Relaxed surfaces of BAs (P63mc)

Miller indices refer to the conventional cell with roughly a = 3.4 Å, c = 11.1 Å. A slab's termination, or an adsorbate's site, needn't be the most stable one. Unless it was free, the lattice is the bulk crystal's, which may come from another functional.

A (11-20) slab (28 As and 28 B atoms), relaxed in r2SCAN:
56
Lattice="5.8436 0 0 0 11.0934 0 0 0 24.0014" pbc="T T F"
As 5.737 2.104 6.736
As 0.107 7.651 6.736
As 1.947 4.791 6.88
As 3.897 10.338 6.88
B 5.646 0.162 7.273
B 0.197 5.709 7.273
B 1.638 2.888 7.353
B 4.205 8.435 7.353
As 2.927 2.032 8.622
B 4.865 2.754 8.595
As 4.834 4.828 8.614
B 2.902 5.527 8.616
As 2.916 7.579 8.622
B 0.979 8.301 8.595
As 1.01 10.375 8.614
B 2.941 11.074 8.616
As 5.834 2.055 10.298
B 1.94 2.747 10.323
As 1.944 4.833 10.31
B 0 5.537 10.318
As 0.009 7.602 10.298
B 3.903 8.294 10.323
As 3.9 10.38 10.31
B 0 11.084 10.318
As 2.922 2.048 12.001
B 4.867 2.745 12.001
As 4.859 4.836 12.001
B 2.91 5.529 12.001
As 2.921 7.595 12.001
B 0.976 8.292 12.001
As 0.985 10.382 12.001
B 2.934 11.076 12.001
As 5.834 2.055 13.704
B 1.94 2.747 13.678
As 1.944 4.833 13.691
B 0 5.537 13.683
As 0.009 7.602 13.704
B 3.903 8.294 13.678
As 3.9 10.38 13.691
B 0 11.084 13.683
As 2.927 2.032 15.38
B 4.865 2.754 15.407
As 4.834 4.828 15.387
B 2.902 5.527 15.386
As 2.916 7.579 15.38
B 0.979 8.301 15.407
As 1.01 10.375 15.387
B 2.941 11.074 15.386
B 1.638 2.888 16.648
B 4.205 8.435 16.648
B 5.646 0.162 16.729
B 0.197 5.709 16.729
As 1.947 4.791 17.121
As 3.897 10.338 17.121
As 5.737 2.104 17.265
As 0.107 7.651 17.265

A (10-10) slab (16 As and 16 B atoms), relaxed in r2SCAN:
32
Lattice="3.3738 0 0 0 11.0934 0 0 0 24.5932" pbc="T T F"
As 0 10.398 6.933
B 0 8.516 7.309
As 1.687 2.136 7.745
As 1.687 7.598 7.847
B 1.687 0.056 7.862
B 1.687 5.638 8.216
B 0 2.671 8.844
As 0 4.757 8.85
As 1.687 10.405 9.833
B 1.687 8.322 9.907
As 0 2.045 10.811
As 0 7.596 10.839
B 0 11.075 10.824
B 0 5.536 10.866
B 1.687 2.728 11.793
As 1.687 4.813 11.813
B 0 8.275 12.8
As 0 10.36 12.78
B 1.687 11.082 13.727
As 1.687 2.05 13.754
B 1.687 5.528 13.769
As 1.687 7.592 13.782
B 0 2.775 14.686
As 0 4.859 14.761
B 1.687 8.218 15.749
As 1.687 10.304 15.743
B 0 0.092 16.377
As 0 2.052 16.746
B 0 5.603 16.731
As 0 7.682 16.849
B 1.687 2.969 17.284
As 1.687 4.851 17.66

A (21-30) slab (40 As and 40 B atoms), relaxed in r2SCAN:
80
Lattice="8.9262 0 0 0 11.0934 0 0 0 24.5552" pbc="T T F"
As 0.645 10.35 6.885
As 2.48 2.106 7.091
As 2.7 7.651 7.122
B 0.886 8.459 7.398
B 2.29 0.165 7.587
As 4.469 4.786 7.618
B 2.685 5.716 7.676
B 4.077 2.874 8.031
As 6.386 10.375 8.011
As 8.224 2.122 8.213
B 8.289 0.048 8.376
As 8.286 7.584 8.359
B 6.498 8.487 8.421
As 1.259 4.781 8.741
B 8.385 5.633 8.739
B 1.219 2.704 8.751
B 3.192 8.305 9.117
As 3.217 10.38 9.142
As 5.118 2.025 9.516
B 5.088 5.531 9.493
As 5.085 7.587 9.517
B 5.114 11.066 9.506
B 7.05 2.715 9.833
As 6.978 4.792 9.87
As 8.925 10.403 10.221
B 0.024 8.32 10.297
As 1.905 2.051 10.596
B 1.923 5.541 10.642
As 1.93 7.602 10.61
B 1.907 11.081 10.626
B 3.817 2.738 10.994
As 3.833 4.827 10.989
B 5.73 8.291 11.38
As 5.744 10.372 11.359
As 7.652 2.045 11.697
B 7.652 5.532 11.731
As 7.648 7.594 11.722
B 7.662 11.073 11.716
B 0.635 2.737 12.082
As 0.632 4.826 12.091
B 2.553 8.284 12.473
As 2.556 10.373 12.465
As 4.467 2.047 12.833
B 4.452 5.526 12.839
B 4.463 11.079 12.824
As 4.462 7.591 12.859
B 6.384 2.744 13.175
As 6.37 4.826 13.196
B 8.297 8.285 13.561
As 8.281 10.374 13.566
As 1.258 2.056 13.945
B 1.281 5.535 13.929
B 1.265 11.088 13.913
As 1.283 7.597 13.959
B 3.164 2.773 14.258
As 3.189 4.856 14.334
B 5.064 8.261 14.722
As 5.136 10.338 14.685
As 7.029 2.041 15.039
B 7 5.519 15.049
As 6.996 7.572 15.039
B 7.026 11.077 15.062
B 8.922 2.758 15.439
As 8.897 4.833 15.413
B 3.729 0.086 15.816
B 1.969 8.251 15.804
As 1.929 10.328 15.814
B 5.616 2.941 16.134
As 3.828 2.037 16.197
B 3.825 5.595 16.179
As 3.891 7.668 16.342
As 5.728 4.829 16.544
B 8.038 8.421 16.524
B 0.503 0.169 16.88
As 7.645 10.332 16.938
B 0.898 5.712 16.968
B 2.302 2.913 17.157
As 0.488 2.104 17.433
As 0.708 7.652 17.464
As 2.543 4.804 17.67

A (11-24) slab (32 As and 32 B atoms), relaxed in r2SCAN with the first 24 atoms held:
64
Lattice="5.8436 0 0 0 12.9844 0 0 0 24.3362" pbc="T T F"
B 1.948 0.61 10.182
B 2.922 3.869 10.19
B 3.896 7.103 10.182
B 2.922 10.361 10.19
As 1.948 2.397 11.269
As 2.922 5.634 11.264
As 3.896 8.889 11.269
As 2.922 12.126 11.264
B 0 2.993 11.631
B 0.974 6.226 11.624
B 0 9.485 11.631
B 4.87 12.718 11.624
As 4.87 1.521 12.71
As 0 4.758 12.705
As 0.974 8.013 12.71
As 0 11.25 12.705
B 2.922 2.116 13.073
B 3.896 5.349 13.065
B 2.922 8.608 13.073
B 1.948 11.842 13.065
As 2.922 3.881 14.146
As 2.922 10.373 14.146
As 1.948 0.644 14.152
As 3.896 7.136 14.152
As 0.149 1.394 6.841
As 4.981 5.394 6.823
As 5.694 7.886 6.841
As 0.862 11.886 6.823
B 1.773 2.21 7.613
B 3.174 5.561 7.611
B 4.071 8.702 7.613
B 2.669 12.053 7.611
As 1.922 4.124 8.346
As 3.922 10.616 8.346
As 3.062 0.892 8.354
As 2.782 7.384 8.354
B 4.98 1.483 8.727
B 5.825 4.807 8.7
B 0.863 7.976 8.727
B 0.019 11.3 8.7
As 0.017 0.019 9.846
As 4.89 3.292 9.777
As 5.827 6.511 9.846
As 0.953 9.784 9.777
B 5.841 1.242 14.464
B 0.96 4.458 14.542
B 0.002 7.734 14.464
B 4.883 10.95 14.542
As 5.803 2.982 15.613
As 0.957 6.268 15.589
As 0.041 9.475 15.613
As 4.887 12.76 15.589
B 2.96 0.373 15.976
B 3.857 3.608 16.002
B 2.883 6.865 15.976
B 1.987 10.101 16.002
B 0.55 0.175 16.893
B 1.035 1.826 16.904
B 5.294 6.668 16.893
B 4.808 8.318 16.904
As 3.803 5.39 17.133
As 2.041 11.882 17.133
As 2.984 2.089 17.165
As 2.86 8.581 17.165

A (10-16) slab (56 As and 56 B atoms), relaxed in r2SCAN with the first 48 atoms held:
112
Lattice="6.7476 0 0 0 20.7459 0 0 0 23.9799" pbc="T T F"
B 1.687 16.464 10.065
B 5.061 16.464 10.065
B 1.687 0.501 10.338
B 5.061 0.501 10.338
B 0 10.874 10.338
B 3.374 10.874 10.338
As 0 20.052 10.27
As 3.374 20.052 10.27
As 0 4.075 10.521
As 3.374 4.075 10.521
As 1.687 14.448 10.521
As 5.061 14.448 10.521
B 1.687 5.268 10.586
B 5.061 5.268 10.586
As 0 8.856 10.79
As 3.374 8.856 10.79
B 0 13.995 11.627
B 3.374 13.995 11.627
As 1.687 17.583 11.832
As 5.061 17.583 11.832
B 1.687 8.405 11.9
B 5.061 8.405 11.9
B 0 18.778 11.9
B 3.374 18.778 11.9
As 1.687 1.606 12.083
As 5.061 1.606 12.083
B 0 2.799 12.148
B 3.374 2.799 12.148
As 0 11.979 12.083
As 3.374 11.979 12.083
As 1.687 6.387 12.353
As 5.061 6.387 12.353
B 1.687 11.526 13.189
B 5.061 11.526 13.189
As 0 15.114 13.394
As 3.374 15.114 13.394
B 0 5.936 13.462
B 3.374 5.936 13.462
B 1.687 16.309 13.462
B 5.061 16.309 13.462
As 1.687 9.51 13.646
As 5.061 9.51 13.646
As 0 19.883 13.646
As 3.374 19.883 13.646
B 1.687 0.33 13.71
B 5.061 0.33 13.71
As 0 3.918 13.915
As 3.374 3.918 13.915
As 0 4.162 6.969
As 3.373 4.155 6.992
As 0.005 8.935 7.192
As 3.369 8.936 7.192
As 1.683 19.222 7.202
As 5.067 19.236 7.19
B 2.52 0.247 7.47
B 4.223 0.253 7.466
As 6.716 13.75 7.534
B 1.688 5.122 7.574
B 5.06 5.121 7.574
As 3.411 13.767 7.558
B 4.208 15.574 7.698
B 5.929 15.565 7.707
B 1.687 9.917 7.807
B 5.062 9.888 7.806
B 3.384 18.993 8.441
B 6.738 19.015 8.432
As 1.742 1.738 8.679
As 5.002 1.739 8.679
B 6.746 2.888 8.686
B 5.066 13.313 8.738
B 1.684 13.458 8.697
B 3.372 2.983 8.803
As 1.688 6.578 8.949
As 5.06 6.578 8.948
As 3.38 16.952 8.935
As 6.742 16.97 8.934
B 0 7.756 8.997
B 3.373 7.758 8.998
As 5.061 11.303 9.245
As 1.687 11.373 9.216
B 0 9.118 14.76
B 3.373 9.053 14.793
B 5.083 3.544 15.04
As 1.687 12.694 14.958
As 5.061 12.693 14.958
B 0 13.861 15.038
B 3.374 13.861 15.038
B 1.661 3.477 15.07
As 0.001 7.132 15.214
As 5.059 17.439 15.201
As 3.374 7.001 15.264
As 1.687 17.497 15.272
B 3.403 18.658 15.304
B 6.717 18.655 15.302
As 5.06 1.546 15.495
As 1.684 1.417 15.554
B 1.626 6.27 16
B 5.123 6.275 16.006
B 1.688 11.145 16.207
B 5.06 11.143 16.207
B 3.435 0.701 16.311
B 6.684 0.695 16.311
B 1.686 15.898 16.464
B 5.06 15.884 16.455
As 0 10.116 16.686
As 3.374 10.112 16.68
As 1.299 4.543 16.892
As 5.44 4.551 16.9
As 0.002 14.865 16.94
As 3.371 14.865 16.94
As 3.761 19.695 17.157
As 6.354 19.691 17.156
